Relaxed structures: amorphous Ge5Te85Se10

A learned potential made each cell by melting and quenching, and DFT then relaxed it at 0 K.

A cell of the glass, with its volume free (5 Ge, 10 Se and 85 Te atoms), relaxed in r2SCAN+rVV10:
100
Lattice="15.3073 0 0 0 15.3073 0 0 0 15.3073" pbc="T T T"
Te 7.896 6.552 0.009
Te 2.9 13.982 0.189
Te 3.832 8.244 0.797
Te 11.737 1.762 0.984
Te 5.158 0.65 1.2
Te 1.189 6.83 1.54
Te 13.38 9.261 1.515
Ge 5.3 13.214 1.495
Ge 14.652 14.667 1.614
Te 7.887 1.618 1.801
Te 10.603 8.93 1.853
Te 4.548 4.214 1.993
Te 1.104 12.724 2.036
Se 0.504 1.396 2.136
Se 3.734 10.472 2.297
Se 14.8 5.018 2.518
Te 11.13 5.996 2.568
Te 8.327 12.4 2.697
Te 8.178 6.254 2.758
Te 12.441 14.415 2.859
Te 5.165 6.687 3.085
Te 12.013 3.279 3.344
Te 9.126 0.086 3.934
Te 13.646 11.345 3.872
Se 4.556 13.396 3.934
Te 6.576 3.327 4.073
Te 9.886 10.284 4.263
Te 14.432 8.698 4.385
Ge 6.489 12.22 4.532
Ge 3.878 9.854 4.591
Te 0.091 4.809 4.981
Te 9.916 2.476 5.12
Se 6.202 9.915 5.109
Te 0.116 14.942 5.077
Te 2.462 3.363 5.156
Te 3.063 7.582 5.549
Se 13.176 0.831 5.695
Te 11.396 5.835 5.761
Te 5.555 1.501 5.877
Se 2.466 11.318 5.866
Te 11.285 8.572 6.43
Te 11.235 13.783 6.451
Te 1.806 1.07 6.631
Te 6.313 5.576 6.564
Te 13.249 11.915 6.709
Te 7.237 13.476 6.742
Se 14.77 9.075 7.02
Ge 1.825 9.319 7.078
Te 9.364 11.738 7.093
Te 8.754 7.889 7.821
Te 6.945 3.059 7.908
Te 13.935 1.518 8.202
Te 4.269 12.93 8.192
Se 11.644 5.066 8.351
Te 14.111 4.373 8.467
Te 11.12 1.182 8.778
Te 5.155 9.645 8.876
Te 1.572 13.337 8.903
Te 2.359 4.156 9.029
Te 6.069 6.992 9.023
Te 8.096 0.459 9.24
Te 2.537 9.3 9.594
Te 3.842 1.749 9.739
Te 13.248 7.688 9.705
Te 9.197 9.791 9.89
Te 13.839 13.833 10.232
Te 7.976 4.558 10.519
Te 5.422 14.045 10.481
Te 14.577 9.702 11.043
Te 11.201 13.456 11.114
Te 14.414 1.174 11.33
Te 11.669 2.052 11.431
Te 2.095 5.186 11.533
Te 8.396 2.062 11.565
Te 11.496 6.689 11.668
Te 1.62 13.135 11.698
Te 14.627 4.304 11.821
Te 5.345 5.078 11.866
Te 8.609 8.125 12.027
Se 4.06 12.41 11.988
Te 3.042 1.413 12.29
Te 8.162 12.549 12.363
Te 6.016 9.303 12.669
Te 11.905 11.356 12.807
Te 15.289 8.308 13.412
Te 5.102 2.988 13.564
Te 2.832 9.845 13.826
Te 12.456 7.894 14.007
Te 6.672 14.323 13.96
Te 11.218 3.844 14.449
Te 14.074 14.844 14.376
Te 8.38 3.924 14.519
Te 9.165 11.089 14.522
Te 14.489 4.199 14.554
Te 9.071 0.07 14.964
Te 0.84 1.892 14.954
Te 2.86 5.37 15.122
Te 0.412 10.682 15.12
Te 6.699 9.896 15.289
Te 12.317 12.667 15.259

A cell of the glass, with its volume free (5 Ge, 10 Se and 85 Te atoms), relaxed in r2SCAN+rVV10:
100
Lattice="15.2429 0 0 0 15.2429 0 0 0 15.2429" pbc="T T T"
Te 4.33 9.723 0.12
Te 0.268 5.121 0.185
Te 13.13 11.059 0.198
Te 7.845 0.569 0.416
Te 1.78 1.24 0.411
Se 12.62 6.846 0.44
Te 6.818 3.967 0.501
Te 1.854 9.482 1.299
Te 5.188 12.135 1.253
Se 4.978 5.586 1.49
Ge 8.716 6.837 1.585
Te 14.133 14.732 1.904
Se 9.904 8.908 2.112
Se 0.942 13.067 2.059
Te 11.459 1.257 2.193
Te 4.687 1.872 2.153
Ge 12.139 8.162 2.393
Te 12.78 3.846 2.574
Se 13.696 9.876 2.6
Te 0.289 3.758 2.681
Te 6.262 7.45 2.699
Te 7.283 11.168 2.786
Se 9.566 4.955 2.907
Te 8.237 0.035 3.123
Te 11.207 12.814 3.482
Te 5.346 14.793 3.475
Te 2.199 14.449 3.809
Te 2.628 9.632 3.954
Te 3.679 3.943 4.237
Se 12.443 7.066 4.471
Te 1.098 7.402 4.584
Ge 10.295 6.111 4.846
Te 13.54 13.339 4.836
Te 11.754 2.046 4.944
Te 6.008 11.605 5.213
Te 6.695 5.945 5.257
Te 10.081 11.095 5.293
Te 0.086 1.725 5.411
Se 8.593 7.643 5.557
Te 7.578 2.283 5.653
Te 2.078 12.212 5.886
Te 2.825 1.931 5.979
Te 3.044 6.192 6.093
Te 14.665 4.282 6.225
Te 8.209 12.972 6.312
Te 10.419 0.349 6.748
Te 6.093 0.241 6.833
Te 10.74 4.601 6.955
Te 5.417 9.256 7.356
Te 14.196 9.925 7.439
Te 12.498 13.821 7.41
Te 7.352 4.308 7.703
Te 14.145 7.216 7.975
Te 1.662 10.204 8.015
Te 2.311 14.231 7.962
Te 4.574 4.182 8.256
Te 8.302 9.882 8.413
Se 14.5 3.978 8.725
Te 10.833 6.774 8.759
Te 1.584 7.288 9.028
Te 4.81 12.671 8.98
Se 7.217 0.813 9.143
Te 10.99 10.471 9.381
Te 8.277 7.273 9.661
Te 1.651 4.446 9.756
Te 4.395 8.302 9.757
Te 0.331 13.337 9.796
Te 11.399 2.599 9.962
Te 14.14 0.527 10.081
Te 10.408 14.265 10.101
Ge 5.558 14.799 10.319
Te 7.273 11.822 10.543
Te 3.51 1.181 10.592
Te 4.845 5.427 10.821
Te 8.337 4.477 11.554
Te 2.168 10.187 11.749
Te 10.606 11.967 11.705
Te 0.182 2.16 11.878
Te 11.529 4.747 11.863
Te 13.573 8.355 11.931
Te 7.911 1.805 12.233
Te 14.316 5.712 12.171
Te 6.257 9.464 12.227
Te 10.868 0.949 12.412
Te 4.973 2.719 12.37
Te 2.321 13.994 12.383
Te 13.456 12.018 12.538
Te 6.577 13.911 12.545
Te 2.136 7.694 12.922
Te 10.126 8.824 13.043
Te 4.833 6.996 13.505
Te 1.006 11.804 13.7
Te 11.535 3.293 14.167
Te 8.244 5.89 14.277
Ge 12.458 8.796 14.282
Te 14.651 0.584 14.369
Te 7.967 10.026 14.392
Te 2.497 3.786 14.487
Te 3.897 14.914 14.467
Te 10.207 14.558 14.849

A cell of the glass, with its volume free (5 Ge, 10 Se and 85 Te atoms), relaxed in r2SCAN+rVV10:
100
Lattice="15.3459 0 0 0 15.3459 0 0 0 15.3459" pbc="T T T"
Te 1.987 14.762 0.007
Ge 0.562 5.774 0.119
Se 13.667 4.927 0.385
Te 14.337 13.47 0.414
Te 7.751 12.844 0.627
Se 12.088 12.175 0.684
Te 2.451 2.647 0.792
Te 4.75 7.246 1.328
Te 3.488 12.784 1.321
Te 8.59 3.471 1.641
Te 0.312 11.29 1.705
Se 2.132 5.048 1.764
Te 9.315 6.9 1.925
Te 9.706 9.731 1.871
Te 5.723 14.126 2.243
Te 5.342 9.763 2.322
Te 9.713 13.558 2.632
Te 6.019 3.207 2.666
Te 12.521 2.231 2.9
Te 1.343 8.523 3.179
Te 0.845 15.136 3.61
Te 12.111 9.509 3.736
Te 3.568 0.641 3.837
Te 12.787 14.955 3.896
Te 10.302 3.378 4.038
Te 11.314 6.866 4.041
Te 14.129 5.197 4.195
Te 0.643 12.475 4.223
Te 0.971 3.448 4.542
Te 5.912 5.131 4.677
Te 3.941 9.084 4.744
Te 8.962 12.563 5.055
Te 15.066 7.586 5.317
Te 7.228 14.657 5.698
Te 6.629 9.844 5.82
Se 15.16 1.859 6.176
Te 4.88 12.761 6.433
Te 11.481 14.563 6.405
Te 3.936 0.107 6.522
Te 7.688 4.055 6.54
Te 9.42 6.148 6.593
Te 2.105 5.653 6.729
Te 10.929 9.707 6.677
Te 2.557 11.19 7.217
Te 4.101 3.842 7.424
Te 13.072 11.451 7.486
Te 12.128 4.167 7.617
Te 15.312 13.748 7.711
Te 7.219 8.159 7.91
Te 13.289 7.375 8.25
Ge 7.415 0.262 8.302
Te 14.692 3.274 8.282
Te 13.191 0.011 8.498
Te 10.367 2.213 8.542
Te 2.942 7.732 8.531
Te 14.908 9.613 8.72
Te 9.596 14.153 9.097
Te 1.919 0.554 9.211
Te 9.782 9.691 9.388
Te 7.759 11.911 9.433
Te 5.529 13.963 9.503
Te 5.604 9.774 9.646
Te 1.688 12.059 9.751
Te 3.25 2.981 9.951
Te 14.729 6.06 10.187
Te 6.226 2.672 10.324
Te 11.79 11.242 10.647
Te 9.414 5.716 10.906
Te 3.226 6.397 10.919
Te 5.996 5.936 11.013
Te 9.169 2.917 11.074
Se 2.954 10.289 11.393
Te 0.525 0.875 11.592
Te 15.284 8.789 11.938
Se 12.949 3.378 11.958
Te 6.55 8.554 11.95
Te 5.958 15.316 12.029
Te 12.108 14.513 12.252
Te 9.277 14.804 12.255
Te 13.04 7.273 12.533
Te 2.082 14.041 12.623
Se 10.551 10.688 12.87
Te 14.729 11.401 13.04
Te 6.174 12.64 13.135
Ge 12.398 1.455 13.333
Se 1.05 4.792 13.323
Te 9.939 6.142 13.596
Te 3.694 11.496 13.598
Ge 14.376 3.673 13.824
Te 4.18 3.222 14.069
Te 3.467 7.684 14.288
Ge 12.496 10.665 14.251
Se 10.584 2.392 14.534
Se 14.449 1.417 14.623
Te 7.43 6.858 14.778
Te 6.523 2.007 14.896
Te 9.344 0.155 15.044
Te 0.767 8.36 15.078
Te 12.835 8.293 15.243
Te 7.501 9.812 15.223

A cell of the glass, with its volume free (5 Ge, 10 Se and 85 Te atoms), relaxed in r2SCAN+rVV10:
100
Lattice="15.2499 0 0 0 15.2499 0 0 0 15.2499" pbc="T T T"
Te 4.501 9.699 0.119
Te 1.1 5.234 0.346
Te 13.218 1.806 0.906
Te 11.768 6.884 0.931
Te 10.385 13.587 1.123
Te 0.012 12.778 1.202
Se 0.464 1.476 1.258
Te 3.623 5.936 1.303
Te 0.268 8.478 1.339
Te 3.871 13.623 1.306
Te 6.168 2.613 1.384
Te 6.654 13.202 1.686
Te 11.81 9.462 1.949
Te 7.275 6.307 2.006
Se 1.335 10.794 2.134
Te 7.566 9.058 2.506
Te 9.263 0.417 2.643
Te 0.571 3.595 2.85
Te 3.867 2.68 2.9
Ge 2.305 7.484 2.902
Te 11.974 3.934 3.422
Te 14.121 13.827 3.555
Te 3.426 15.244 3.619
Te 13.987 7.665 3.656
Te 11.859 12.266 3.699
Te 3.869 9.284 3.954
Te 9.853 9.265 4.091
Te 11.327 1.37 4.269
Te 5.761 5.693 4.31
Te 6.603 12.33 4.33
Se 0.919 6.318 4.478
Te 9.719 5.342 4.776
Te 0.591 1.673 5.104
Te 0.855 11.821 5.382
Te 6.102 14.797 5.469
Se 10.102 13.826 5.832
Te 8.873 2.744 5.892
Te 12.525 10.558 6.07
Te 7.397 6.823 6.287
Te 2.411 9.572 6.299
Te 14.391 3.457 6.59
Te 3.176 4.597 6.684
Te 11.542 5.9 6.847
Se 13.992 14.402 7.147
Ge 10.611 11.935 7.237
Te 8.341 15.1 7.348
Te 8.503 10.464 7.498
Te 3.945 13.728 7.509
Te 6.992 4.065 7.69
Te 3.847 7.027 7.833
Ge 0.155 12.571 7.784
Te 3.677 1.188 7.858
Te 13.25 8.851 8.276
Te 1.139 3.851 8.481
Te 4.804 10.066 8.478
Te 9.773 7.205 8.633
Te 11.453 1.611 8.691
Ge 12.613 14.555 9.086
Te 6.085 1.693 9.173
Se 1.965 13.23 9.255
Te 7.562 12.548 9.364
Se 11.211 12.654 9.443
Te 2.06 10.187 9.658
Te 14.358 10.941 9.693
Te 1.551 7.346 9.846
Te 9.255 4.668 9.932
Te 13.518 5.257 9.915
Te 5.717 6.352 10.256
Te 14.162 2.479 10.603
Te 9.813 1.41 10.945
Te 6.196 10.535 10.85
Te 8.002 8.282 11.054
Te 14.236 14.608 11.17
Se 3.052 3.074 11.325
Te 6.561 14.552 11.494
Te 11.414 5.349 11.736
Te 9.823 10.348 12.124
Te 6.947 4.14 12.226
Te 3.617 14.758 12.21
Te 3.796 7.026 12.303
Te 15.117 7.366 12.326
Te 12.515 9.139 12.324
Ge 11.754 2.643 12.627
Te 0.634 3.239 12.703
Te 1.122 11.916 13.395
Se 8.066 2.108 13.515
Te 4.351 3.621 13.462
Te 12.777 0.006 13.645
Se 5.73 8.239 13.703
Te 4.107 12.087 13.697
Te 7.217 12.929 13.66
Te 9.941 14.298 13.708
Te 1.058 14.75 13.68
Te 1.762 8.791 13.814
Te 13.328 10.864 14.284
Te 4.744 1.028 14.544
Te 13.456 4.059 14.512
Te 9.375 7.023 14.614
Te 10.077 3.213 14.694
Te 8.88 9.734 14.735

A cell of the glass, with its volume free (5 Ge, 10 Se and 85 Te atoms), relaxed in r2SCAN+rVV10:
100
Lattice="15.3094 0 0 0 15.3094 0 0 0 15.3094" pbc="T T T"
Te 11.694 7.383 0.143
Te 7.496 14.643 0.421
Te 8.578 6.095 0.618
Te 14.3 13.743 0.731
Se 8.098 10.638 1.17
Te 11.561 2.279 1.349
Te 5.789 3.253 1.431
Te 2.92 3.633 1.385
Te 2.172 10.936 1.838
Te 15.187 4.711 1.954
Te 5.68 10.77 2.04
Te 2.749 13.619 2.004
Te 14.153 1.93 2.306
Te 6.168 0.686 2.425
Te 1.339 7.247 2.494
Te 5.177 8.046 2.546
Te 14.8 11.243 2.751
Te 11.419 14.005 2.809
Te 11.592 11.207 2.992
Te 2.373 1.733 3.322
Te 8.98 1.787 3.25
Te 8.286 7.787 3.518
Te 8.389 5.017 3.814
Te 14.551 8.548 3.752
Te 11.071 8.17 3.939
Te 11.492 5.414 4.459
Te 7.651 13.18 4.685
Se 14.007 2.338 4.799
Ge 0.044 4.424 4.809
Te 3.617 13.457 4.82
Se 4.106 5.148 4.882
Ge 1.944 6.125 4.865
Te 11.847 14.874 5.447
Se 13.845 6.169 5.545
Te 7.943 10.587 5.529
Ge 3.225 3.002 5.557
Te 5.315 9.708 5.636
Te 9.702 1.446 5.855
Te 14.598 13.015 5.934
Te 1.501 14.842 5.862
Te 11.507 11.506 6.47
Te 5.303 1.928 6.658
Te 7.872 4.831 6.787
Te 11.885 8.698 6.909
Te 0.542 9.848 6.856
Te 2.228 7.624 6.991
Te 1.245 3.347 7.192
Te 7.48 14.274 7.195
Te 8.492 7.366 7.644
Te 4.922 13.229 7.712
Te 11.17 4.67 7.964
Te 5.789 7.993 8.044
Te 13.243 1.104 8.231
Te 14.109 13.812 8.657
Te 4.163 0.48 8.786
Te 13.782 4.849 8.984
Te 10.586 0.58 9.076
Te 11.204 12.263 9.122
Te 3.909 4.99 9.229
Te 2.11 12.123 9.173
Te 14.869 10.069 9.426
Se 12.64 8.65 9.487
Se 9.102 10.65 9.568
Te 5.828 10.364 9.922
Te 10.364 3.201 10.219
Te 7.004 3.131 10.42
Se 5.734 6.32 10.372
Te 3.173 9.832 10.354
Te 7.521 0.397 10.642
Te 1.617 5.871 10.671
Te 0.536 1.233 11.143
Te 4.275 2.812 11.259
Te 13.263 6.27 11.266
Te 3.016 13.93 11.283
Te 5.543 12.749 11.789
Te 13.794 14.775 11.822
Ge 9.465 10.376 11.895
Te 9.954 5.829 12.014
Te 9.645 0.782 12.51
Se 11.68 9.892 12.549
Te 15.224 8.881 12.744
Te 14.57 11.585 12.655
Se 7.943 8.848 12.935
Se 8.684 12.389 13.001
Te 13.595 3.949 13.121
Te 2.324 5.511 13.275
Te 7.675 4.919 13.449
Te 4.162 0.808 13.513
Te 1.618 1.867 13.639
Te 12.726 0.968 13.999
Te 3.135 8.093 13.988
Ge 7.385 10.771 14.208
Te 0.999 13.079 14.208
Te 11.215 4.651 14.338
Te 4.89 11.537 14.33
Te 7.986 1.924 14.477
Te 11.899 13.322 14.664
Te 14.428 7.541 15.03
Te 5.55 7.182 15.188
Te 11.383 10.446 15.157

A cell of the glass, with its volume free (5 Ge, 10 Se and 85 Te atoms), relaxed in r2SCAN+rVV10:
100
Lattice="15.2433 0 0 0 15.2433 0 0 0 15.2433" pbc="T T T"
Te 13.183 4.417 0.042
Te 5.628 10.133 0.049
Te 9.225 1.211 0.112
Te 3.087 11.137 0.083
Te 0.915 4.637 0.245
Te 4.173 5.566 0.246
Te 5.067 1.905 0.789
Te 8.917 12.242 0.839
Te 0.829 1.766 1.313
Te 7.333 3.483 1.597
Se 12.662 6.265 1.722
Te 0.141 8.767 1.746
Te 12.369 2.285 1.784
Te 4.142 7.655 2.132
Te 0.138 13.08 2.271
Te 5.692 14.201 2.531
Te 7.609 6.996 2.637
Te 11.833 12.505 2.611
Te 3.036 12.301 2.817
Te 3.267 3.074 2.915
Se 1.731 7.25 3.009
Te 9.991 5.647 3.325
Te 8.381 14.886 3.252
Te 5.91 11.518 3.41
Te 14.081 5.338 3.864
Te 12.163 14.999 3.879
Te 7.583 2.165 4.043
Se 11.561 8.834 4.07
Te 0.011 10.744 4.342
Te 14.997 14.878 4.358
Ge 12.612 10.937 4.564
Te 7.574 8.879 4.678
Te 3.502 1.25 4.955
Ge 13.081 7.371 5.208
Te 5.708 5.257 5.53
Te 12.022 2.63 5.663
Te 8.892 4.811 5.838
Se 3.904 8.45 5.751
Te 2.582 12.618 6
Te 8.606 12.958 6.047
Te 2.93 5.759 6.207
Te 5.7 12.588 6.171
Te 15.117 8.574 6.254
Se 11.861 11.944 6.587
Ge 6.134 7.771 6.746
Te 10.439 0.658 6.793
Se 14.365 2.504 6.762
Te 15.003 5.04 6.901
Te 9.552 7.253 7.122
Te 2.865 2.934 7.181
Se 6.546 1.385 7.392
Te 12.174 6.146 7.37
Ge 5.451 3.494 7.595
Te 8.049 10.789 7.734
Te 2.964 9.867 7.758
Te 14.657 14.59 7.775
Te 14.2 11.935 8.209
Te 2.978 14.173 8.338
Ge 8.697 1.697 8.489
Te 10.713 9.927 8.535
Te 5.491 13.384 9.071
Te 8.8 4.234 9.186
Se 14.279 8.788 9.523
Te 10.08 13.185 9.775
Te 13.019 0.317 9.961
Te 5.449 4.71 9.961
Te 3.293 8.107 9.96
Te 1.189 12.043 10.187
Te 11.952 3.626 10.377
Te 2.774 4.189 10.423
Te 9.733 7.935 10.356
Te 13.204 6.631 10.606
Te 8.755 0.241 10.703
Te 4.232 0.462 11.231
Te 3.876 10.511 11.244
Te 6.564 9.719 11.342
Te 14.401 2.696 11.428
Te 12.375 13.389 11.499
Te 7.592 3.256 11.668
Te 0.008 9.97 11.651
Te 0.065 5.462 11.986
Te 7.76 12.086 12.002
Te 10.334 9.471 12.702
Te 2.55 2.159 12.764
Te 10.453 2.882 12.794
Te 3.813 13.433 12.912
Se 14.853 14.067 13.07
Te 4.957 6.836 13.227
Te 7.818 6.104 13.549
Te 12.908 8.328 13.546
Te 6.865 0.805 13.817
Se 10.494 5.132 13.939
Te 0.03 11.902 14.261
Te 0.611 7.426 14.477
Te 10.417 13.978 14.534
Te 6.502 12.789 14.561
Te 8.895 8.306 14.929
Te 2.574 0.103 14.952
Te 13.734 0.595 15.182
Te 12.949 10.568 15.219
